Relaxed structures: MnAuSe4

The amount of Br in MnAuSe4 was varied, by putting it in place of one Se atom (next to 2 Au and 1 Mn) in cells of 24, 12 and 6 atoms. In each cell the atoms and the lattice relaxed.

Br substituting for Se (next to 2 Au and 1 Mn) in MnAuSe4 (P2/m), 6.25% Br, spin-polarized, relaxed in PBEsol:
24
Lattice="-4.6748 0 -6.9918 5.1555 0 -7.1046 4.9151 -7.2271 -0.0564" pbc="T T T"
Se 3.955 -5.425 -13.389
Se 1.467 -3.608 -11.915
Br 1.554 0 -11.946
Au 5.224 -5.379 -10.587
Au 0.309 -1.848 -10.531
Se 4.131 -3.574 -9.248
Se -0.783 0 -9.207
Se 1.725 -5.408 -7.852
Se 6.623 -5.422 -7.879
Se 1.708 -1.805 -7.822
Mn 0.249 -3.621 -7.058
Mn 5.165 -3.606 -7.114
Mn 0.24 0 -7.046
Se 3.7 -5.4 -6.345
Se -1.215 -1.827 -6.289
Se 3.715 -1.802 -6.34
Se 1.227 -3.619 -4.867
Se 1.233 0 -4.87
Au 5.028 -5.423 -3.577
Au 0.113 -1.804 -3.521
Se 3.891 -3.653 -2.2
Se -1.001 0 -2.158
Se 1.485 -1.819 -0.804
Mn 0.022 0 -0.051

Br substituting for Se (next to 2 Au and 1 Mn) in MnAuSe4 (P2/m), 12.5% Br, spin-polarized, relaxed in PBEsol:
12
Lattice="-4.9342 3.6055 0.1164 4.9342 3.6055 -0.1164 0.3279 -3.6055 -7.0481" pbc="T T T"
Mn 0.338 0 -7.046
Se -1.097 -1.833 -6.279
Se -1.097 1.833 -6.279
Br 1.437 3.606 -4.923
Se 1.271 0 -4.817
Au 5.022 1.837 -3.598
Au 0.088 1.769 -3.481
Se -1.023 3.606 -2.17
Se -1.053 0 -2.087
Se 1.49 1.83 -0.824
Se 1.49 5.381 -0.824
Mn 0.035 0 -0.076

Br substituting for Se (next to 2 Au and 1 Mn) in MnAuSe4 (P2/m), 25% Br, spin-polarized, relaxed in PBEsol:
6
Lattice="0 -3.6089 0 -4.9502 0 0.2016 0.4571 0 -7.0859" pbc="T T T"
Se -0.932 -1.804 -6.309
Br -3.432 0 -4.701
Au 0.059 -1.804 -3.463
Se -1.051 0 -2.107
Se -3.442 -1.804 -0.665
Mn -4.909 0 0.135
